Relaxed crystal structures

ZnIn3AsSe4 (P1), relaxed in r2SCAN:
{"group": "P1", "cell": {"a": 5.864, "b": 7.154, "c": 7.195, "alpha": 80.19, "beta": 65.96, "gamma": 66.01}, "sites": [["Zn", "1a", 0, 0, 0], ["In", "1a", 0.4132, 0.3882, 0.8086], ["In", "1a", 0.6255, 0.5964, 0.1948], ["In", "1a", 0.819, 0.7961, 0.5998], ["As", "1a", 0.438, 0.7125, 0.9047], ["Se", "1a", 0.0687, 0.2715, 0.1192], ["Se", "1a", 0.2684, 0.4688, 0.4912], ["Se", "1a", 0.6512, 0.9181, 0.2977], ["Se", "1a", 0.8935, 0.1004, 0.6898]]}

AgZnAsS4 (I-4), relaxed in r2SCAN:
{"group": "I-4", "cell": {"a": 5.821, "c": 9.566}, "sites": [["As", "2a", 0, 0, 0], ["Zn", "2c", 0, 0.5, 0.25], ["Ag", "2d", 0, 0.5, 0.75], ["S", "8g", 0.2149, 0.2436, 0.1149]]}

ZnGa3AsTe4 (P1), relaxed in r2SCAN:
{"group": "P1", "cell": {"a": 5.935, "b": 7.267, "c": 7.216, "alpha": 80.74, "beta": 65.87, "gamma": 66.15}, "sites": [["Zn", "1a", 0, 0, 0], ["Ga", "1a", 0.3878, 0.424, 0.8104], ["Ga", "1a", 0.588, 0.6164, 0.1874], ["Ga", "1a", 0.7684, 0.8061, 0.618], ["As", "1a", 0.4311, 0.7139, 0.906], ["Te", "1a", 0.043, 0.3089, 0.1202], ["Te", "1a", 0.2346, 0.4956, 0.4985], ["Te", "1a", 0.6094, 0.9282, 0.3106], ["Te", "1a", 0.8493, 0.1151, 0.6871]]}

ZnIn3AsS4 (P1), relaxed in r2SCAN:
{"group": "P1", "cell": {"a": 5.715, "b": 6.936, "c": 6.992, "alpha": 79.93, "beta": 65.93, "gamma": 66.04}, "sites": [["Zn", "1a", 0, 0, 0], ["In", "1a", 0.4217, 0.3726, 0.8106], ["In", "1a", 0.6419, 0.5874, 0.2001], ["In", "1a", 0.843, 0.7864, 0.5935], ["As", "1a", 0.449, 0.7055, 0.9044], ["S", "1a", 0.0721, 0.2647, 0.111], ["S", "1a", 0.2877, 0.4693, 0.4938], ["S", "1a", 0.6832, 0.8988, 0.2952], ["S", "1a", 0.8899, 0.0907, 0.6991]]}

Na2BaZnAs2 (Pmc21), relaxed in r2SCAN:
{"group": "Pmc2_1", "cell": {"a": 4.418, "b": 9.217, "c": 7.717}, "sites": [["As", "2a", 0, 0.1659, 0], ["Zn", "2a", 0, 0.2609, 0.3001], ["As", "2b", 0.5, 0.3234, 0.4416], ["Ba", "2b", 0.5, 0.0379, 0.7149], ["Na", "2a", 0, 0.3911, 0.708], ["Na", "2b", 0.5, 0.365, 0.048]]}

Na2CaZnAs2 (Pmc21), relaxed in r2SCAN:
{"group": "Pmc2_1", "cell": {"a": 4.299, "b": 8.378, "c": 7.298}, "sites": [["As", "2a", 0, 0.1155, 0], ["Zn", "2a", 0, 0.1827, 0.3685], ["As", "2b", 0.5, 0.3268, 0.4593], ["Ca", "2b", 0.5, 0.0526, 0.7123], ["Na", "2a", 0, 0.4152, 0.7432], ["Na", "2b", 0.5, 0.3379, 0.0694]]}

CsZnAsSe4 (I-4), relaxed in r2SCAN:
{"group": "I-4", "cell": {"a": 8.607, "c": 6.187}, "sites": [["As", "2a", 0, 0, 0], ["Zn", "2b", 0, 0, 0.5], ["Cs", "2c", 0, 0.5, 0.25], ["Se", "8g", 0.1842, 0.109, 0.2307]]}

CsZnAsSe4 (I-4), relaxed in r2SCAN:
{"group": "I-4", "cell": {"a": 7.263, "c": 8.96}, "sites": [["As", "2a", 0, 0, 0], ["Zn", "2c", 0, 0.5, 0.25], ["Cs", "2b", 0, 0, 0.5], ["Se", "8g", 0.1503, 0.2203, 0.1489]]}

CsZnAsSe4 (I222), relaxed in r2SCAN:
{"group": "I222", "cell": {"a": 8.98, "b": 8.749, "c": 6.281}, "sites": [["As", "2a", 0, 0, 0], ["Zn", "2c", 0, 0, 0.5], ["Cs", "2b", 0.5, 0, 0], ["Se", "8k", 0.1452, 0.145, 0.2325]]}

Cs4ZnAs2 (R-3m), relaxed in r2SCAN:
{"group": "R-3m", "cell": {"a": 6.275, "c": 28.288}, "sites": [["Zn", "3a", 0, 0, 0], ["As", "6c", 0, 0, 0.0809], ["Cs", "6c", 0, 0, 0.2084], ["Cs", "6c", 0, 0, 0.3746]]}
